Relaxed structures: amorphous In38Zn36Al26 oxide

A learned potential made each cell by melting and quenching, and DFT then relaxed it at 0 K.

A cell of the glass, with its volume free (Al12In16O57Zn15), relaxed in r2SCAN+rVV10:
100
Lattice="10.7296 0 0 0 10.7296 0 0 0 10.7296" pbc="T T T"
Zn 10.509 9.076 0.003
O 10.351 7.009 0.17
O 3.312 7.249 0.175
O 1.585 9.115 0.682
O 8.52 1.793 0.838
In 6.145 5.832 0.762
In 6.37 9.554 0.881
O 8.863 9.213 1.101
Zn 8.711 3.938 1.159
O 2.138 2.559 1.309
In 1.512 6.967 1.304
In 3.355 0.934 1.388
O 5.265 1.947 1.545
O 4.232 9.672 1.493
Zn 9.01 7.309 1.598
O 6.381 7.686 1.698
O 8.065 5.648 1.964
O 4.813 4.915 2.077
In 9.185 0.262 2.195
O 0.387 0.988 2.424
Al 0.872 2.865 2.551
Al 5.266 3.323 2.636
O 9.904 3.511 2.665
O 1.488 4.673 2.686
O 7.024 10.264 2.73
O 10.57 7.196 2.883
O 2.594 7.272 3.105
O 2.836 0.354 3.413
Zn 10.539 5.325 3.379
In 3.566 9.095 3.413
O 6.81 3.342 3.506
In 3.269 5.234 3.487
Zn 6.827 1.21 3.705
In 6.907 8.206 3.662
Zn 7.803 5.106 3.846
Al 1.157 0.643 4.11
O 8.722 0.982 4.136
O 4.191 3.237 4.083
O 0.97 2.437 4.355
In 0.823 8.019 4.544
O 5.192 8.883 4.62
O 0.15 9.986 4.58
In 9.548 2.824 4.725
O 6.793 6.405 4.785
Zn 3.686 1.47 4.921
O 9.521 4.949 4.975
O 5.588 1.188 5.206
O 2.666 8.598 5.42
O 7.904 8.896 5.408
O 3.544 5.665 5.46
Zn 9.229 10.357 5.535
In 5.863 3.393 5.585
O 2.14 0.781 5.88
Zn 4.205 7.408 5.91
O 7.805 2.875 5.995
O 10.667 7.215 6.175
In 6.087 10.049 6.21
O 0.951 4.48 6.507
O 10.061 1.695 6.627
In 7.627 7.177 6.647
Al 10.183 5.546 6.683
Al 2.627 5.005 6.807
In 1.279 2.402 6.898
Zn 2.739 9.911 6.859
O 3.234 3.336 7.146
O 5.619 7.871 7.092
O 7.879 0.103 7.158
Al 8.388 1.789 7.198
O 8.464 5.46 7.334
O 4.513 10.503 7.447
O 5.769 4.125 7.504
Zn 1.143 7.497 7.868
O 2.878 6.27 8.013
O 0.001 6.032 8.347
Al 4.489 3.337 8.408
O 1.815 9.176 8.393
Zn 7.455 4.397 8.558
O 8.176 2.441 8.793
Al 5.807 7.823 8.846
O 7.551 8.168 8.754
Zn 8.253 9.951 8.952
Al 4.821 0.095 9.145
O 5.086 1.868 9.105
O 1.159 2.075 9.081
Zn 1.383 0.091 9.26
O 5.351 6.322 9.604
O 10.037 10.621 9.556
Al 3.436 5.936 9.703
O 4.863 9.03 9.709
O 3.832 4.186 9.763
In 9.909 2.02 9.925
O 6.606 0.054 9.978
Al 0.027 5.554 9.967
O 3.241 0.125 10.13
Zn 2.122 3.433 10.349
O 10.048 4.039 10.449
In 6.655 2.115 10.526
O 7.06 4.18 10.547
O 1.716 5.372 10.461
Al 3.288 9.02 10.725

A cell of the glass, with its volume free (Al12In16O58Zn16), relaxed in r2SCAN+rVV10:
102
Lattice="10.7813 0 0 0 10.7813 0 0 0 10.7813" pbc="T T T"
Zn 5.297 4.824 0.053
O 5.143 2.733 0.232
O 3.99 10.13 0.188
Al 7.853 1.814 0.35
O 0.773 9.4 0.423
O 9.523 1.02 0.454
O 1.794 1.808 0.506
In 9.097 4.999 0.696
Zn 5.111 0.783 0.838
O 6.371 8.211 0.806
Zn 7.808 9.566 1.237
In 3.285 3.03 1.32
O 10.608 3.675 1.285
O 7.082 5.331 1.256
O 6.944 0.496 1.364
O 2.325 6.281 1.402
Zn 4.257 8.515 1.409
In 2.142 10.688 1.385
O 9.982 6.744 1.502
Zn 0.958 7.785 1.472
O 4.592 4.741 2.018
O 8.004 2.612 2.105
O 3.783 0.955 2.349
In 10.175 1.717 2.342
In 6.783 7.116 2.471
O 2.425 8.833 2.519
Al 3.548 6.022 2.666
In 6.501 4.004 2.843
O 8.344 8.595 2.787
Zn 0.635 4.412 2.89
Al 7.172 1.118 3.043
O 4.752 7.366 2.956
O 2.376 3.566 3.135
O 1.021 0.513 3.154
Al 9.676 7.061 3.248
O 5.788 2.181 3.382
O 8.784 0.45 3.453
O 8.114 6.194 3.798
Al 4.631 0.841 3.929
O 0.082 5.882 3.895
O 10.511 8.538 3.935
O 6.196 10.661 3.966
O 10.532 2.775 4.141
Al 9.076 9.596 4.158
O 3.119 5.903 4.368
In 1.594 9.509 4.399
In 1.7 2.103 4.578
O 5.963 4.544 4.877
O 3.918 9.964 4.947
Zn 3.836 7.7 5.011
Zn 9.43 1.548 5.143
O 3.805 1.925 5.143
In 3.901 4.094 5.215
Zn 7.284 6.814 5.432
O 8.014 8.776 5.433
O 7.872 2.479 5.603
In 1.226 5.89 5.586
In 6.002 9.555 5.714
O 9.788 10.478 5.686
O 1.66 0.384 5.885
O 2.012 7.897 5.87
O 1.871 3.852 6.027
Al 7.037 3.907 6.13
O 5.523 7.496 6.075
O 7.835 5.356 6.734
In 3.524 0.402 6.898
Al 8.998 9.281 6.948
Zn 0.294 0.26 7.148
O 5.617 0.257 7.098
Zn 7.171 1.417 7.055
O 3.926 5.098 7.106
O 10.603 6.228 7.093
Zn 5.269 6.271 7.612
Al 8.98 6.321 7.642
O 6.441 3.235 7.693
O 8.125 10.62 7.684
O 8.187 7.853 7.788
Zn 1.59 8.274 7.817
O 10.581 9.174 7.883
In 2.663 3.835 8.191
O 3.085 9.517 8.195
O 3.563 1.992 8.275
O 10.745 1.02 8.786
O 0.755 3.932 8.945
Zn 7.479 4.284 8.972
Zn 0.244 5.725 8.997
O 5.84 9.09 8.986
Al 7.068 10.342 9.033
Zn 5.265 2.225 9.073
O 6.169 5.781 9.265
O 1.587 6.96 9.335
O 8.995 5.861 9.399
Al 4.15 9.107 9.514
O 6.844 1.158 9.697
In 7.185 7.563 9.749
In 10.247 10.09 9.842
O 3.366 4.681 10.147
O 8.27 9.446 10.115
In 0.11 2.484 10.208
O 8.455 3.307 10.27
Al 2.774 6.324 10.446
O 3.992 7.56 10.355
